Relaxed surfaces of V5B6 (Cmmm)

Miller indices refer to the conventional cell with roughly a = 3.0 Å, b = 21.2 Å, c = 3.0 Å. A slab's termination, or an adsorbate's site, needn't be the most stable one. Unless it was free, the lattice is the bulk crystal's, which may come from another functional.

A (131) slab (36 B and 30 V atoms), relaxed in r2SCAN:
66
Lattice="4.2393 0 0 -1.1297 11.0349 0 0 0 25.7005" pbc="T T F"
B 0.912 3.927 7.322
V 2.986 4.503 7.537
B -0.181 8.03 7.475
B 4.13 0.996 7.566
V 1.904 8.606 7.672
B -0.165 2.658 7.788
V 1.958 1.883 7.882
V 0.879 6.062 8.007
B 3.005 6.731 7.996
V -0.215 10.183 8.122
B 1.896 10.858 8.089
B 3.075 3.235 9.295
B 1.976 7.362 9.441
B 2.025 0.396 9.513
V 0.936 3.894 9.509
V -0.148 8.02 9.654
V -0.104 1.226 9.826
B 2.025 2.047 10.049
V 3.052 5.462 9.96
V 1.978 9.596 10.087
B 0.937 6.11 10.178
B -0.14 10.245 10.298
B 0.994 2.634 11.349
V 3.104 3.275 11.535
B -0.099 6.763 11.481
B 3.063 10.822 11.585
V 2.022 7.413 11.675
V 2.07 0.614 11.836
V 0.989 4.851 11.999
B -0.049 1.437 12.084
V -0.09 8.989 12.136
B 3.108 5.493 12.196
B 2.025 9.622 12.325
B 3.158 2.023 13.376
B 2.074 6.153 13.504
V 1.033 2.656 13.565
B 0.993 10.209 13.617
V -0.046 6.794 13.701
V -1.127 11.032 13.864
V 3.161 4.232 14.026
B 2.12 0.823 14.116
B 1.042 4.882 14.22
V 2.078 8.37 14.165
B -0.051 9.011 14.352
B 1.083 1.4 15.402
B 0.007 5.535 15.522
V 3.205 2.049 15.613
V 2.131 6.184 15.74
B 3.158 9.598 15.651
V 1.047 10.419 15.875
V 1.091 3.625 16.047
B 0.048 0.214 16.187
V 0.007 7.752 16.191
B 3.206 4.283 16.26
B 2.107 8.41 16.406
B 3.287 0.787 17.611
V 1.158 1.463 17.579
B 2.178 4.915 17.705
V 0.065 5.584 17.693
V 3.224 9.762 17.818
B 1.108 8.987 17.913
V 3.279 3.039 18.028
B 1.052 10.649 18.134
B 1.124 3.616 18.226
V 2.197 7.143 18.164
B 0.031 7.719 18.378

A (010) slab (6 B and 5 V atoms), relaxed in r2SCAN with the first 3 atoms held:
11
Lattice="2.9645 0 0 0 3.0304 0 0 0 23.4857" pbc="T T F"
V 0 0 11.275
B 1.482 1.515 11.943
B 0 1.515 12.877
V 0 1.515 7.34
B 1.482 0 7.928
B 0 0 8.939
V 1.482 1.515 9.617
V 1.482 0 13.725
B 0 1.515 14.626
B 1.482 1.515 15.558
V 0 0 16.124

A (111) slab (30 B and 25 V atoms), relaxed in r2SCAN:
55
Lattice="4.2393 0 0 1.0365 10.6202 0 0 0 24.7442" pbc="T T F"
B 1.012 2.184 7.319
V 3.09 2.81 7.449
V 0.956 4.368 7.599
B 3.118 5.015 7.621
B 4.169 1.033 8.021
B 1.017 9.983 8.108
V 2.05 0.29 8.259
B 2.055 6.009 8.6
V 4.171 6.61 8.836
B 4.156 8.922 8.841
V 2.037 8.287 8.98
B 3.171 1.878 9.398
V 1.033 2.57 9.484
V 3.144 4.177 9.648
B 1.035 4.875 9.694
B 3.157 9.755 10.128
V 4.228 0.007 10.281
B 2.119 0.857 10.357
B 4.236 5.748 10.842
V 2.117 6.433 10.89
V 4.237 8.068 11.037
B 2.121 8.742 11.116
B 1.086 1.678 11.523
V 3.199 2.341 11.589
V 1.077 3.974 11.738
B 3.2 4.649 11.804
B 1.084 9.553 12.275
V 3.203 10.409 12.372
B 4.285 0.645 12.469
B 2.169 5.548 12.94
V 4.292 6.224 13.007
V 2.17 7.857 13.155
B 4.283 8.519 13.222
B 3.248 1.456 13.628
V 1.132 2.13 13.707
V 3.252 3.764 13.854
B 1.133 4.45 13.902
B 3.25 9.341 14.387
V 1.141 10.19 14.463
B 2.212 0.442 14.616
B 4.334 5.323 15.051
V 2.225 6.021 15.097
V 4.336 7.627 15.26
B 2.198 8.319 15.347
V 3.332 1.91 15.764
B 1.213 1.275 15.904
V 1.198 3.587 15.908
B 3.314 4.188 16.144
V 3.319 9.907 16.485
B 0.112 0.214 16.636
B 1.2 9.164 16.723
B 2.251 5.183 17.123
V 4.413 5.829 17.145
V 2.279 7.387 17.295
B 4.357 8.013 17.425

A (101) slab (60 B and 50 V atoms), relaxed in r2SCAN:
110
Lattice="4.2393 0 0 0 21.1343 0 0 0 24.0961" pbc="T T F"
B 2.137 0.825 7.306
B 0.009 5.835 7.323
B 2.132 8.681 7.296
B 2.132 12.453 7.296
B 0.009 15.299 7.323
B 2.137 20.309 7.306
V 4.193 0 7.446
V 2.085 6.476 7.365
V 4.208 8.048 7.37
V 4.208 13.086 7.37
V 2.085 14.659 7.365
B 1.057 1.837 8.166
B 3.185 4.747 8.203
B 1.063 9.713 8.167
B 1.063 11.422 8.167
B 3.185 16.387 8.203
B 1.057 19.298 8.166
V 3.181 2.443 8.37
V 1.058 4.128 8.381
V 3.185 10.567 8.358
V 1.058 17.006 8.381
V 3.181 18.691 8.37
V 2.157 0 9.44
B 0.056 0.873 9.39
B 2.167 5.767 9.404
V 0.039 6.469 9.425
V 2.158 8.083 9.415
B 0.058 8.791 9.391
B 0.058 12.344 9.391
V 2.158 13.051 9.415
V 0.039 14.665 9.425
B 2.167 15.367 9.404
B 0.056 20.262 9.39
V 1.127 2.46 10.439
V 3.244 4.104 10.446
B 3.241 9.706 10.438
V 1.118 10.567 10.438
B 3.241 11.429 10.438
V 3.244 17.03 10.446
V 1.127 18.674 10.439
B 3.249 1.789 10.458
B 1.126 4.786 10.462
B 1.126 16.348 10.462
B 3.249 19.345 10.458
V 0.088 0 11.52
B 2.213 0.861 11.531
B 0.092 5.787 11.527
V 2.209 6.468 11.525
V 0.088 8.106 11.527
B 2.215 8.774 11.522
B 2.215 12.36 11.522
V 0.088 13.028 11.527
V 2.209 14.667 11.525
B 0.092 15.348 11.527
B 2.213 20.273 11.531
B 1.174 1.793 12.574
V 3.301 2.461 12.569
V 1.18 4.1 12.571
B 3.297 4.781 12.57
B 1.176 9.706 12.566
V 3.301 10.567 12.577
B 1.176 11.428 12.566
B 3.297 16.354 12.57
V 1.18 17.035 12.571
V 3.301 18.673 12.569
B 1.174 19.342 12.574
B 2.263 5.781 13.634
B 0.14 8.778 13.638
B 0.14 12.356 13.638
B 2.263 15.353 13.634
V 2.271 0 13.658
B 0.148 0.861 13.658
V 0.145 6.463 13.651
V 2.262 8.107 13.657
V 2.262 13.027 13.657
V 0.145 14.671 13.651
B 0.148 20.273 13.658
B 3.331 1.777 14.705
V 1.232 2.484 14.681
V 3.35 4.098 14.671
B 1.222 4.8 14.692
B 3.333 9.694 14.706
V 1.232 10.567 14.656
B 3.333 11.44 14.706
B 1.222 16.334 14.692
V 3.35 17.037 14.671
V 1.232 18.65 14.681
B 3.331 19.358 14.705
V 0.205 0 15.738
V 2.331 6.439 15.715
V 0.208 8.124 15.726
V 0.208 13.01 15.726
V 2.331 14.696 15.715
B 2.326 0.855 15.929
B 0.204 5.82 15.894
B 2.332 8.73 15.931
B 2.332 12.404 15.931
B 0.204 15.314 15.894
B 2.326 20.28 15.929
V 3.435 10.567 16.65
V 3.42 2.519 16.726
V 1.304 4.091 16.731
V 1.304 17.043 16.731
V 3.42 18.615 16.726
B 1.258 1.886 16.8
B 3.38 4.732 16.773
B 1.252 9.742 16.79
B 1.252 11.392 16.79
B 3.38 16.402 16.773
B 1.258 19.248 16.8

A (151) slab (36 B and 30 V atoms), relaxed in r2SCAN with the first 24 atoms held:
66
Lattice="4.2393 0 0 0.9434 11.8208 0 0 0 25.6126" pbc="T T F"
B 0.943 6.645 10.755
B 4.193 0.178 11.069
B 0.99 3.031 11.314
V 1.98 10.092 11.298
V 2.073 0.95 11.456
V 3.11 3.628 11.613
B 4.1 10.689 11.597
B 4.193 1.722 11.843
B 4.146 7.076 12.156
V 0.99 5.096 12.349
V 2.026 7.675 12.457
B 3.11 5.695 12.649
B 3.063 11.049 12.963
B 3.156 2.081 13.208
V 4.146 9.142 13.192
V 0 0 13.35
V 1.037 2.679 13.508
B 2.026 9.739 13.492
B 2.12 0.772 13.737
B 2.073 6.126 14.051
V 3.156 4.146 14.243
V 4.193 6.725 14.351
B 1.037 4.745 14.544
B 0.99 10.099 14.858
B 4.136 2.069 7.315
V 0.9 0.23 7.598
B 0.923 4.99 7.581
B 3.044 0.876 7.772
V 1.953 2.9 7.803
B 4.08 3.669 7.833
V 2.996 5.518 7.893
B 4.1 8.966 8.437
V 0.888 6.981 8.611
B 3.014 7.634 8.711
V 1.932 9.562 8.748
B 2.028 1.149 9.171
V 4.076 11.039 9.329
B 3.083 3.978 9.412
V 4.138 1.92 9.591
V 0.939 4.587 9.732
B 1.942 11.645 9.692
B 2.027 2.685 9.957
B 1.982 8.016 10.251
V 3.06 6.05 10.438
V 4.101 8.608 10.594
B 1.082 1.108 15.094
V 2.075 8.205 15.057
V 3.119 10.873 15.227
V 3.21 1.703 15.413
B 4.176 8.796 15.407
B 0.989 11.627 15.664
B 4.239 5.166 15.951
V 1.079 3.173 16.096
V 2.121 5.775 16.319
B 3.195 3.789 16.411
V 4.256 7.24 16.895
B 3.183 9.115 16.985
V 1.066 9.888 17.022
B 3.292 0.124 17.163
V 1.161 0.782 17.246
B 2.082 7.823 17.226
B 3.13 10.709 17.488
V 3.292 2.262 17.928
B 2.175 4.109 17.855
V 4.324 4.72 18.051
B 1.149 2.777 18.252

A (081) slab (36 B and 30 V atoms), relaxed in r2SCAN:
66
Lattice="2.9645 0 0 -1.4823 16.081 0 0 0 25.2805" pbc="T T F"
B 0 3.819 7.351
B 0 9.901 7.351
B 1.482 13.824 7.39
V 0 7.658 7.617
V 0 1.547 7.671
B 1.482 3.151 7.808
V 1.482 5.401 7.781
B 1.482 9.25 7.805
V 1.482 11.51 7.776
B 0 13.166 7.762
V 0 15.373 7.845
B 0 0.015 9.303
B 0 6.096 9.26
B 0 12.117 9.294
V 0 3.857 9.548
V 0 9.93 9.539
V 1.482 1.623 9.738
V 1.482 7.698 9.71
V 1.482 13.79 9.695
B 1.482 5.432 10.005
B 1.482 11.492 10.01
B 0 15.495 10.009
B 0 2.313 11.279
B 0 8.371 11.257
B 0 14.374 11.316
V 0 6.125 11.521
V 0 12.181 11.523
V 0 0 11.662
V 1.482 3.905 11.76
V 1.482 9.964 11.763
B 1.482 1.707 11.981
B 1.482 7.711 12.001
B 1.482 13.762 12.014
B 1.482 0.577 13.299
B 0 4.603 13.266
B 0 10.654 13.279
V 0 8.401 13.518
V 0 14.46 13.52
V 0 2.285 13.619
V 1.482 6.185 13.758
V 1.482 12.241 13.76
B 1.482 3.991 13.965
B 1.482 9.994 14.024
B 1.482 16.052 14.001
B 1.482 2.87 15.271
B 0 6.874 15.27
B 0 12.933 15.275
V 1.482 0.661 15.543
V 0 4.575 15.586
V 0 10.667 15.57
V 1.482 8.435 15.742
V 1.482 14.509 15.732
B 0 2.269 15.977
B 1.482 6.248 15.987
B 1.482 12.269 16.021
V 1.482 2.992 17.436
B 1.482 5.199 17.519
V 0 6.855 17.504
B 0 9.115 17.476
V 0 12.965 17.499
B 0 15.215 17.473
V 0 0.737 17.609
V 1.482 10.707 17.664
B 0 4.541 17.89
B 1.482 8.464 17.929
B 1.482 14.546 17.929
